Relaxed surfaces of MgFeTiP3O12 (R3c)

Miller indices refer to the conventional cell with roughly a = 8.6 Å, c = 20.7 Å. A slab's termination, or an adsorbate's site, needn't be the most stable one. Unless it was free, the lattice is the bulk crystal's, which may come from another functional.

A (10-14) slab (6 Fe, 6 Mg, 72 O, 18 P and 6 Ti atoms), relaxed in r2SCAN+U with the first 40 atoms held:
108
Lattice="8.5525 0 0 0 12.0065 0 0 0 27.4954" pbc="T T F"
O 0.643 5.553 11.562
O 7.91 11.556 11.562
O 4.9 5.949 11.72
O 3.652 11.952 11.72
O 0.936 3.147 11.91
O 7.617 9.151 11.91
Fe 0 1.481 11.956
Fe 0 7.484 11.956
P 1.273 4.499 12.479
P 7.279 10.503 12.479
O 6.875 2.09 12.64
O 2.804 4.74 12.556
O 1.678 8.094 12.64
O 5.749 10.744 12.556
O 5.125 3.851 13.171
O 3.428 9.855 13.171
O 0.742 0.757 13.562
O 7.811 6.761 13.562
P 6.023 2.71 13.716
P 2.529 8.714 13.716
Mg 4.276 5.74 13.775
Mg 4.276 11.744 13.775
O 0.79 4.581 13.948
O 7.762 10.584 13.948
O 5.137 1.603 14.294
O 3.416 7.606 14.294
O 6.93 3.396 14.768
O 1.622 9.399 14.768
O 2.773 0.687 14.927
O 5.78 6.69 14.927
P 1.256 0.896 14.97
P 7.297 6.899 14.97
O 0.832 2.27 15.546
Ti 0 3.947 15.522
O 7.721 8.273 15.546
Ti 0 9.95 15.522
O 3.633 5.464 15.775
O 4.919 11.468 15.775
O 7.929 5.86 15.933
O 0.624 11.864 15.933
O 3.862 5.849 7.424
O 4.689 11.853 7.424
O 3.448 3.338 7.5
O 5.103 9.341 7.499
Fe 4.415 1.703 7.933
Fe 4.137 7.705 7.933
P 3.11 4.705 8.146
P 5.441 10.708 8.145
O 6.122 2.386 8.234
O 2.43 8.389 8.234
O 1.649 5.027 8.273
O 6.902 11.03 8.271
O 7.73 4.092 9.191
O 0.822 10.096 9.191
O 3.569 1.082 9.456
P 6.901 2.884 9.472
O 4.984 7.085 9.455
P 1.651 8.887 9.472
Mg 8.258 11.649 9.55
Mg 0.292 5.646 9.55
O 3.628 4.568 9.651
O 4.925 10.571 9.651
O 7.687 1.67 10.021
O 0.865 7.674 10.021
O 5.816 3.297 10.533
O 2.736 9.3 10.534
O 1.506 0.817 10.772
O 7.047 6.819 10.771
P 3.004 1.066 10.863
P 5.549 7.069 10.863
Ti 4.304 4.03 11.245
Ti 4.248 10.034 11.245
O 3.409 2.377 11.556
O 5.144 8.38 11.555
O 3.317 3.036 15.895
O 5.236 9.039 15.895
Fe 4.307 1.404 16.131
Fe 4.246 7.408 16.132
P 2.988 4.337 16.555
P 5.564 10.34 16.555
O 1.501 4.6 16.779
O 7.052 10.604 16.779
O 5.882 2.186 16.896
O 2.671 8.191 16.896
O 7.729 3.783 17.48
O 0.823 9.787 17.48
O 3.749 0.822 17.911
P 6.899 2.557 17.941
Mg 8.231 5.879 17.94
O 4.803 6.825 17.911
P 1.654 8.561 17.941
Mg 0.321 11.881 17.94
O 3.607 4.228 18.016
O 4.946 10.231 18.016
O 7.725 1.397 18.404
O 0.829 7.4 18.403
O 6.059 3.14 19.184
O 2.493 9.144 19.184
O 1.691 0.428 19.265
P 3.165 0.723 19.305
O 6.862 6.432 19.265
P 5.387 6.726 19.305
Ti 4.4 3.729 19.515
Ti 4.153 9.733 19.515
O 3.512 2.094 20.042
O 5.04 8.097 20.042
O 4.677 5.528 20.094
O 3.876 11.532 20.094

A (11-20) slab (6 Fe, 6 Mg, 72 O, 18 P and 6 Ti atoms), relaxed in r2SCAN+U:
108
Lattice="8.4268 0 0 -0.2533 12.0039 0 0 0 27.5288" pbc="T T F"
O 3.9 7.228 7.724
O 5.747 5.662 7.832
O 7.678 3.342 8.025
O 1.816 10.369 8.029
O 6.322 8.082 8.079
Fe 2.588 8.461 8.148
O 4.094 0.009 8.217
Ti 5.932 3.974 8.223
P 5.288 7.119 8.438
O 4.226 3.125 8.486
O 0.927 1.5 8.566
Mg 0.351 11.58 8.72
P 3.105 10.916 8.834
O 6.908 11.048 8.821
O 1.22 7.394 8.852
P 0.018 2.544 9.147
O 3.823 9.557 9.073
O 7.364 1.896 9.996
P 4.342 3.231 10.038
O 0.759 3.626 9.989
O 5.72 4.026 10.046
O 5.031 6.869 9.964
O 2.471 11.309 10.232
P 6.717 10.746 10.282
P 0.952 7.303 10.357
O 4.488 1.912 10.741
O 3.343 4.161 10.709
O 7.936 7.023 10.661
O 6.281 9.358 10.68
O -0.19 10.921 10.806
O 1.873 6.211 10.97
O 1.429 8.655 10.953
O 5.761 11.716 11.016
Fe 6.319 7.693 11.508
Mg 4.026 0.074 11.641
Fe 6.482 1.62 11.645
Ti 1.454 4.295 11.607
Mg 3.936 6.062 11.566
Ti 1.361 10.344 11.732
O 5.942 5.773 12.277
O 2.004 0.238 12.396
O -0.067 4.975 12.418
O 4.425 7.91 12.41
O 7.992 0.893 12.525
O 1.398 2.624 12.465
O 3.208 10.108 12.471
O 6.485 3.344 12.553
P 6.897 4.75 12.904
O 5.15 1.085 13.038
P 0.967 1.225 12.962
O 2.737 4.962 13.075
O 7.059 8.285 13.25
P 3.817 8.969 13.344
O 0.657 9.746 13.34
P 8.03 8.971 14.179
O 4.871 9.744 14.181
O 2.845 8.285 14.273
O 6.952 4.961 14.445
O 0.935 1.084 14.482
P 5.179 1.226 14.558
P 2.682 4.752 14.617
O 3.777 0.894 14.992
O 2.27 3.345 14.967
O 6.216 0.24 15.124
O 5.609 2.626 15.055
O 4.146 4.976 15.102
O 0.212 7.912 15.114
O 7.421 10.109 15.051
O 1.729 5.774 15.244
Ti 5.573 10.346 15.788
Mg 8.238 0.077 15.882
Fe 2.268 1.621 15.875
Ti 5.667 4.297 15.914
Mg 8.15 6.064 15.956
Fe 2.106 7.693 16.016
O 6.087 6.213 16.549
O 1.547 11.717 16.505
O 5.64 8.658 16.57
O 4.024 10.926 16.712
O 0.277 1.914 16.779
O 7.556 4.163 16.811
O 2.071 9.359 16.842
O 3.723 7.022 16.862
P 5.166 7.305 17.165
P 2.505 10.749 17.239
O 6.68 11.316 17.292
O 3.155 1.897 17.521
P 0.129 3.234 17.483
O 4.974 3.63 17.532
O 1.506 4.03 17.476
O 0.819 6.87 17.559
P 4.231 2.547 18.373
O 8.036 9.563 18.443
O 5.437 7.395 18.669
P 7.319 10.921 18.687
O 2.699 11.051 18.699
Mg 4.569 11.584 18.798
O 5.14 1.506 18.957
O 0.011 3.127 19.034
P 1.077 7.121 19.085
O 8.31 0.015 19.302
Ti 1.716 3.977 19.299
O 2.111 8.085 19.441
Fe 6.803 8.466 19.371
O 3.462 3.346 19.492
O 6.033 10.373 19.495
O 1.534 5.666 19.693
O 8.115 7.234 19.798

A (01-12) slab (4 Fe, 4 Mg, 48 O, 12 P and 4 Ti atoms), relaxed in r2SCAN+U with the first 26 atoms held:
72
Lattice="8.4268 0 0 0 8.5525 0 0 0 26.7039" pbc="T T F"
O 5.025 5.125 11.451
O 0.812 7.704 11.451
Ti 2.677 0 11.595
Ti 6.89 4.276 11.595
P 5.731 1.273 12.084
P 1.518 3.003 12.084
O 4.264 0.79 12.197
O 0.05 3.486 12.197
O 1.445 1.473 12.326
O 5.658 2.804 12.326
O 6.669 0.643 13.118
O 2.456 3.633 13.118
Mg 0.248 0 13.352
Mg 4.461 4.276 13.352
O 6.52 4.9 13.517
O 2.306 7.929 13.517
O 3.329 5.78 14.326
O 7.542 7.049 14.326
O 0.482 5.018 14.368
O 4.695 7.811 14.368
P 7.504 5.532 14.536
P 3.291 7.297 14.536
Fe 6.316 0 15.057
Fe 2.103 4.276 15.057
O 8.195 0.86 15.228
O 3.982 3.416 15.228
O 2.147 0.638 7.469
O 6.867 4.03 7.46
O 4.553 0.529 8.226
O 7.149 1.579 8.293
P 3.193 1.176 8.413
O 3.293 2.696 8.409
Mg 0.551 0.861 8.482
P 7.429 3.136 8.461
O 0.575 3.036 8.56
Fe 6.13 0.046 9.109
Fe 2.153 4.125 9.094
O 3.708 5.239 9.281
O 8.038 7.783 9.29
O 1.135 5.829 9.639
O 5.475 6.918 9.722
O 2.611 0.726 9.867
O 6.967 3.538 9.939
P 4.416 6.037 10.343
P 0.198 6.777 10.336
O 6.293 0.976 10.726
O 2.161 3.306 10.771
O 7.563 5.983 11.127
O 3.417 6.929 11.147
O 5.696 1.734 15.61
O 1.4 2.637 15.629
O 6.943 5.164 15.936
O 2.635 7.646 15.89
P 0.372 1.767 16.308
P 4.581 2.466 16.292
O 6.218 7.715 16.797
O 2.293 5.061 16.935
O 3.627 1.501 17.012
O 7.751 2.676 17.017
O 1.044 0.937 17.415
O 5.136 3.443 17.427
Ti 6.985 4.317 17.505
Ti 2.613 8.413 17.508
Mg 4.039 5 18.172
P 1.558 5.52 18.247
O 1.474 7.062 18.242
O 4.129 7.413 18.168
P 5.736 7.367 18.203
O 0.117 4.964 18.295
O 5.872 5.733 18.318
O 2.461 5.012 19.343
O 6.322 8.066 19.34

A (11-26) slab (8 Fe, 8 Mg, 96 O, 24 P and 8 Ti atoms), relaxed in r2SCAN+U with the first 58 atoms held:
144
Lattice="12.0065 0 0 5.9144 13.5027 0 0 0 27.252" pbc="T T F"
P 1.593 0.419 11.486
O 6.146 2.915 11.508
P 9.296 9.923 11.475
O 9.736 4.419 11.595
O 11.32 6.456 11.613
O 10.404 8.9 11.748
O 10.005 0.752 11.766
O 12.149 4.101 11.898
O 5.246 11.669 11.887
O 1.352 1.848 12.038
O 13.429 11.502 12.239
O 11.249 13.078 12.35
O 5.317 9.313 12.551
O 6.542 7.009 12.686
O 7.425 13.004 12.732
O 8.244 2.249 12.816
O 8.61 10.456 12.758
O 8.948 6.623 12.925
O 7.355 4.646 12.957
P 9.385 1.226 13.054
O 12.546 8.231 13.087
P 5.107 10.741 13.065
O 2.241 3.862 13.346
Fe 4.611 7.498 13.261
Fe 10.614 7.498 13.261
O 4.002 5.69 13.388
P 7.596 6.125 13.36
O 14.951 8.401 13.509
Mg 6.355 2.867 13.655
Mg 12.358 2.867 13.655
O 15.74 10.964 13.744
O 8.699 0.036 13.77
P 11.11 13.127 13.848
O 10.493 1.888 13.88
Ti 8.06 11.762 13.98
Ti 14.063 11.762 13.98
P 3.382 4.546 14.144
P 13.599 8.544 14.155
O 6.146 11.041 14.176
O 5.406 1.079 14.281
O 9.736 12.545 14.263
O 4.489 3.523 14.416
O 10.005 8.878 14.434
O 11.338 6.292 14.555
O 12.149 12.227 14.566
O 13.358 9.974 14.706
O 7.514 6.125 14.907
O 5.335 7.701 15.018
O 11.409 3.936 15.219
O 12.634 1.632 15.354
O 2.696 5.079 15.426
O 13.518 7.627 15.4
O 8.244 10.375 15.485
O 3.034 1.246 15.593
O 7.355 12.772 15.625
P 11.199 5.364 15.733
P 9.385 9.352 15.722
O 6.631 2.854 15.756
O 1.194 2.152 7.37
O 2.839 4.124 7.534
O 12.337 4.51 7.451
O 6.342 5.305 7.785
O 8.25 0.96 7.898
P 13.473 3.555 7.898
O 9.869 2.945 7.985
O 8.838 5.69 8.027
Fe 10.496 4.714 8.057
Fe 4.49 4.922 8.176
P 9.274 1.732 8.694
P 7.462 5.763 8.756
O 3.754 6.439 8.912
Mg 12.368 1.414 8.956
O 10.481 0.83 9.083
Mg 7.048 0.67 9.383
O 5.029 3.59 9.354
O 7.127 7.066 9.403
O 13.392 3.253 9.493
O 11.221 4.94 9.718
O 5.248 1.21 9.917
O 7.587 4.699 9.933
O 8.472 2.133 10
O 12.447 12.452 10.076
O 14.846 11.96 10.198
P 3.219 6.71 10.344
O 13.955 7.481 10.333
O 13.1 10.044 10.26
O 0.484 0.115 10.437
P 5.009 2.621 10.512
O 2.891 0.239 10.729
O 8.149 9.301 10.706
O 9.922 11.087 10.669
P 13.472 11.419 10.693
Fe 10.518 12.832 10.696
Fe 16.462 12.876 10.685
O 2.803 5.247 10.878
Mg 6.596 8.139 11.015
O 4.387 7.259 11.144
Mg 12.427 8.403 11.129
P 11.109 5.025 11.231
O 3.697 2.704 11.273
Ti 2.071 3.682 11.347
Ti 8.063 3.661 11.349
O 9.051 3.097 15.883
P 1.687 0.741 16
O 14.299 11.973 15.952
Fe 4.687 2.21 16.059
Fe 10.737 2.186 16.1
O 9.85 0.5 16.155
Mg 6.17 10.889 16.228
O 9.861 5.621 16.435
Mg 11.979 11.215 16.405
P 5.206 7.833 16.541
O 8.73 8.152 16.477
O 10.476 10.006 16.537
Ti 8.048 6.379 16.631
P 7.79 3.228 16.689
O 12.337 5.689 16.742
Ti 14.156 6.294 16.671
P 15.428 12.666 16.773
O 3.809 7.306 16.95
O 5.48 9.248 16.961
O 16.642 11.826 16.976
O 4.136 3.572 17.212
O 6.33 6.923 17.156
O 7.598 4.612 17.298
O 5.298 1.023 17.377
O 1.563 0.733 17.542
O 7.858 2.22 17.888
O 11.145 2.274 17.939
O 2.567 5.232 18.148
O 11.419 12.168 18.053
O 14.678 12.942 18.14
P 3.586 4.117 18.542
P 5.249 0.061 18.561
O 2.604 2.903 19.039
Ti 8.216 0.903 19.053
Ti 2.148 1.225 19.187
O 3.866 0.263 19.291
O 6.431 0.462 19.543
P 11.147 2.2 19.491
O 4.536 4.44 19.598
O 12.413 1.263 19.861
O 9.815 1.35 19.854
O 11.176 3.468 20.21
